Relaxed structures from a DFT study of these cases:
- an O vacancy near the interface of amorphous Al2O3 on amorphous InGaZnO4
- an O vacancy with added Cl near the interface of amorphous Al2O3 on amorphous InGaZnO4

They can include metastable forms and reference structures, such as a clean host or a free molecule. Learned potentials proposed many of the starting structures, and made any amorphous part.

A periodic cell (Al52ClGa20In20O157Zn20, charge +1), relaxed in HSE06:
270
Lattice="11 0 0 0 11 0 0 0 25.6374" pbc="T T T"
O 0.235 9.916 0.186
Ga 8.407 3.691 0.264
In 2.579 3.941 0.466
Zn 6.868 0.125 0.67
Zn 3.538 0.519 0.665
In 9.359 9.038 0.972
O 8.999 5.262 1.115
O 3.904 5.469 1.104
In 10.937 6.109 1.12
In 3.418 7.524 1.143
O 1.328 7.724 1.12
O 5.761 3.111 1.204
Ga 5.68 5.015 1.188
Cl 6.233 7.622 1.218
O 3.038 2.206 1.632
O 9.125 2.617 1.604
Zn 0.031 2.853 1.635
O 3.295 9.785 1.605
O 0.384 0.901 1.712
Zn 1.401 9.758 1.811
O 0.973 4.46 2.143
O 5.761 0.199 2.31
O 8.737 10.501 2.425
O 9.627 7.51 2.474
Ga 5.771 2.004 2.616
O 6.322 5.394 2.918
Ga 10.293 0.254 3.046
Zn 8.442 5.771 2.966
O 4.187 7.612 3.114
Ga 2.79 1.985 3.434
Zn 8.828 2.808 3.505
O 0.353 9.701 3.477
In 4.2 9.818 3.506
O 1.031 6.667 3.69
O 7.164 1.956 3.792
O 4.562 2.582 3.911
Ga 10.717 7.944 3.908
Ga 1.314 4.826 3.965
O 2.831 0.302 4.103
Zn 4.965 4.587 4.108
In 7.339 10.828 4.129
O 1.55 2.958 4.33
O 9.291 4.489 4.271
In 5.947 7.261 4.327
Zn 2.813 7.059 4.365
O 5.97 9.313 4.404
O 10.063 1.39 4.465
O 3.17 5.113 4.588
O 7.843 6.815 4.976
Zn 1.537 10.144 5.039
O 2.921 8.804 5.154
O 8.701 10.025 5.501
Ga 5.622 2.321 5.571
O 6.152 4.1 5.591
Zn 0.074 2.938 5.68
O 10.579 8.071 5.702
O 6.485 0.782 5.917
O 0.827 4.892 5.889
In 8.236 4.927 5.976
O 4.982 6.782 6.144
In 2.729 4.022 6.43
In 9.72 0.512 6.477
In 8.612 8.176 6.544
O 4.056 2.286 6.614
Zn 0.248 6.534 6.717
O 0.779 10.716 6.74
O 9.651 2.584 6.997
In 3.834 8.281 6.965
Zn 2.673 0.906 7.159
O 1.426 2.52 7.205
O 4.112 10.367 7.323
Zn 5.613 5.367 7.43
O 9.361 6.282 7.354
O 1.694 7.687 7.625
In 6.348 10.779 7.684
O 7.412 4.429 7.819
O 7.022 8.766 7.789
O 3.962 4.468 8.024
Ga 0.791 9.303 7.956
O 8.41 0.398 8.152
In 8.069 2.543 8.524
O 6.059 1.869 8.639
Ga 4.386 2.693 8.584
O 10.11 9.053 8.685
In 0.229 3.014 8.854
Zn 8.55 5.51 9.027
O 3.312 1.148 9.138
O 4.18 8.307 9.052
Ga 3.868 10.201 9.222
O 5.895 6.098 9.299
O 1.954 9.756 9.375
O 10.951 1.083 9.564
O 9.429 3.783 9.637
Zn 2.233 7.581 9.6
In 6.289 8.12 9.653
O 5.697 10.362 9.787
O 1.665 3.898 10.031
In 9.352 10.909 9.992
Zn 1.648 0.498 10.172
O 8.314 7.053 10.239
Ga 9.973 7.907 10.191
O 4.513 3.422 10.389
Ga 4.689 5.281 10.402
O 0.471 6.92 10.417
Zn 6.132 1.224 10.551
O 8.082 1.499 10.59
O 3.207 6.421 10.79
Ga 2.862 3.023 11.206
O 9.731 9.377 11.346
In 1.198 5.331 11.624
O 2.172 1.422 11.729
In 9.176 2.838 11.758
O 3.397 9.367 11.85
Zn 7.542 6.275 11.992
Ga 4.229 7.517 11.995
O 5.903 8.477 11.972
O 5.438 5.93 12.05
O 5.269 1.21 12.245
O 10.927 3.709 12.265
O 8.113 4.522 12.419
Zn 5.006 10.325 12.433
O 2.845 4.261 12.531
O 10.131 1.095 12.813
Ga 0.95 1.286 13.079
O 8.313 7.752 13.245
Ga 9.802 8.948 13.151
Ga 2.299 9.119 13.337
O 0.557 8.288 13.441
Zn 4.356 4.893 13.461
O 3.272 7.371 13.531
Ga 5.955 2.04 13.693
O 0.618 5.62 13.674
O 7.806 2.194 13.793
Ga 6.701 8.438 13.779
O 1.555 10.763 13.912
O 5.881 3.838 14.047
Al 0.054 4.01 14.043
Al 7.761 4.065 14.085
O 6.266 10.187 14.085
O 1.012 2.561 14.351
Al 0.674 6.997 14.672
O 9.51 9.938 14.654
In 9.321 1.067 14.809
O 9.458 3.844 14.867
O 7.485 5.583 15.071
O 3.151 9.256 15.113
O 5.764 7.616 15.244
Al 3.667 7.527 15.338
O 5.33 1.456 15.375
O 4.147 5.717 15.363
O 10.237 7.248 15.641
Al 1.979 10.461 15.638
Al 6.202 10.943 15.677
O 3.095 3.426 15.841
Al 5.845 5.704 15.846
O 2.002 6.798 15.772
Al 1.43 2.55 16.093
Al 2.476 5.072 16.105
Al 8.674 6.501 16.059
Al 9.868 8.977 16.126
O 7.832 0.348 16.232
O 0.696 4.287 16.165
O 2.263 1.017 16.31
Al 4.625 2.784 16.4
O 8.212 8.242 16.392
O 0.527 9.666 16.365
O 10.551 1.895 16.476
Al 9.855 3.603 16.68
O 5.767 4.117 16.793
O 5.573 9.769 16.818
Al 6.534 8.221 16.942
O 8.957 5.172 17.228
O 8.099 2.849 17.267
O 3.992 7.69 17.31
O 6.66 6.395 17.398
Al 7.298 4.363 17.637
O 2.776 10.195 17.718
Al 7.92 1.192 17.773
O 4.317 1.959 17.918
O 2.564 5.234 17.876
Al 4.228 9.332 17.856
Al 2.667 1.076 18.128
O 1.57 2.586 18.07
Al 1.04 9.592 18.065
Al 2.771 6.896 18.345
O 10.353 3.532 18.511
O 10.207 9.095 18.486
Al 10.916 1.806 18.624
Al 1.184 4.32 18.618
O 1.411 7.968 18.588
O 6.506 0.589 18.662
O 9.353 0.835 18.733
O 6.742 8.509 18.731
O 0.887 0.201 18.827
O 0.158 5.76 18.933
Al 9.486 5.066 19.211
Al 7.235 6.805 19.161
O 8.973 6.856 19.336
Al 10.723 7.455 19.269
O 7.472 4.78 19.359
Al 5.128 1.558 19.456
Al 9.534 10.316 19.597
O 4.585 9.392 19.655
Al 6.414 10.008 19.774
O 3.371 0.926 19.88
O 3.52 6.761 19.951
O 1.948 4.251 20.337
O 0.487 1.917 20.433
O 6.007 6.445 20.418
O 8.04 10.205 20.448
O 5.952 2.884 20.461
Al 1.006 0.2 20.696
Al 4.889 7.818 20.745
Al 6.199 4.691 20.826
O 5.622 0.409 20.895
O 9.764 4.716 20.94
O 2.123 9.759 20.868
Al 3.779 10.528 20.927
O 0.126 7.497 20.998
O 10.483 10.359 21.038
Al 2.991 5.501 21.065
Al 1.332 3.009 21.448
O 6.245 8.857 21.475
Al 6.645 1.74 21.727
O 4.426 4.67 21.775
Al 0.092 5.769 21.758
Al 1.687 8.162 21.764
O 1.841 6.289 22.132
O 3.671 8.168 22.055
Al 7.672 9.684 22.078
O 8.259 2.424 22.209
Al 8.901 4.233 22.42
O 7.171 4.883 22.395
O 1.012 0.464 22.509
O 2.705 2.458 22.498
O 0.471 3.976 22.605
O 3.866 10.967 22.719
Al 10.638 10.248 22.831
Al 4.165 3.331 22.908
O 9.115 9.092 22.915
O 7.175 0.225 22.98
O 5.564 2.222 23.106
O 9.864 5.936 23.056
Al 2.462 0.853 23.294
O 0.782 8.847 23.261
Al 5.411 0.106 23.615
Al 9.419 7.488 23.668
Al 4.182 8.145 23.703
Al 8.57 1.567 23.764
Al 6.663 5.799 23.833
O 9.99 0.538 24.111
O 5.325 6.881 24.113
O 7.755 7.166 24.133
O 5.409 9.39 24.149
O 9.331 3.589 24.184
Al 0.114 3.923 24.294
O 4.124 3.492 24.665
O 2.856 8.155 24.821
Al 6.646 8.345 24.828
O 2.135 0.529 24.951
Al 1.034 8.426 25.012
O 7.498 2.01 25.137
Al 5.722 2.611 25.056
O 5.197 0.842 25.24
O 6.694 4.636 25.206
O 1.029 5.121 25.193
O 10.308 7.646 25.19
O 0.58 2.566 25.322
Al 0.405 0.743 25.45
O 7.719 9.609 25.508
